Relaxed crystal structures

Pb2NiMnO6 (R3), relaxed in r2SCAN+U:
{"group": "R3", "cell": {"a": 5.401, "c": 14.107}, "sites": [["Pb", "3a", 0, 0, 0.272], ["Pb", "3a", 0, 0, 0.7945], ["Ni", "3a", 0, 0, 0.0095], ["Mn", "3a", 0, 0, 0.5045], ["O", "9b", 0.0646, 0.3526, 0.0851], ["O", "9b", 0.6675, 0.8886, 0.5758]]}
